Relaxed point defects in SrTiO3 (Pm-3m)

Each is one defect in a periodic cell, named by the atoms that it adds and removes. Nearby atoms may have rearranged, and its site needn't be the most stable one. Unless it was free, the lattice is the bulk crystal's, which may come from another functional.

One O vacancy (O47Sr16Ti16), relaxed in r2SCAN:
79
Lattice="-7.8137 -7.8137 0 0 7.8137 7.8137 -7.8137 0 -7.8137" pbc="T T T"
Ti -13.516 -5.86 -5.86
O -11.744 -5.86 -5.86
O -9.796 -3.916 -5.86
Ti -9.752 -1.964 -5.86
O -9.593 0.049 -5.86
O -6.035 0.049 -5.86
O -9.593 1.953 -3.956
O -6.035 1.953 -3.956
O -9.796 -5.86 -3.916
Sr -11.692 -3.869 -3.869
Sr -7.814 -3.896 -3.896
O -13.668 -1.956 -3.909
O -9.773 -1.951 -3.909
Sr -11.749 -0.038 -3.869
Sr -7.814 -0.072 -3.835
Ti -9.752 -5.86 -1.964
O -13.668 -3.909 -1.956
O -9.773 -3.909 -1.951
Ti -13.671 -1.953 -1.953
O -11.721 -1.953 -1.953
Ti -9.77 -1.953 -1.953
O -7.814 -1.953 -1.953
Ti -5.857 -1.953 -1.953
O -3.907 -1.953 -1.953
O -13.668 0.002 -1.951
O -9.773 0.002 -1.956
O -5.854 0.002 -1.956
O -1.96 0.002 -1.951
O -3.907 1.953 -1.953
Ti -9.752 1.953 -1.943
O -7.814 1.953 -1.864
Ti -5.876 1.953 -1.943
Sr -7.814 -3.835 -0.072
O -9.593 -5.86 0.049
O -6.035 -5.86 0.049
Sr -11.749 -3.869 -0.038
O -13.668 -1.951 0.002
O -9.773 -1.956 0.002
O -5.854 -1.956 0.002
O -1.96 -1.951 0.002
Sr -11.692 -0.038 -0.038
Sr -7.814 -0.011 -0.011
Sr -3.936 -0.038 -0.038
O -9.796 1.953 0.01
O -5.831 1.953 0.01
Sr -7.814 3.918 -0.011
O -9.593 -3.956 1.953
O -6.035 -3.956 1.953
O -3.907 -1.953 1.953
Ti -9.752 -1.943 1.953
O -7.814 -1.864 1.953
Ti -5.876 -1.943 1.953
O -9.796 0.01 1.953
O -5.831 0.01 1.953
Ti -9.718 1.953 1.953
O -7.814 1.953 1.953
Ti -5.91 1.953 1.953
O -3.884 1.953 1.953
Ti -2.111 1.953 1.953
O -5.831 3.897 1.953
O -7.814 5.771 1.953
Ti -5.876 5.85 1.953
O -3.907 5.86 1.953
Sr -7.814 -0.011 3.918
O -5.831 1.953 3.897
Sr -3.936 3.945 3.945
O -5.854 5.863 3.905
O -1.96 5.857 3.905
Sr -3.878 7.776 3.945
Sr 0 3.979 3.979
O -7.814 1.953 5.771
Ti -5.876 1.953 5.85
O -3.907 1.953 5.86
O -5.854 3.905 5.863
O -1.96 3.905 5.857
Ti -1.957 5.86 5.86
O 0 5.86 5.86
Sr 0 7.742 7.742
Sr -3.878 3.945 7.776
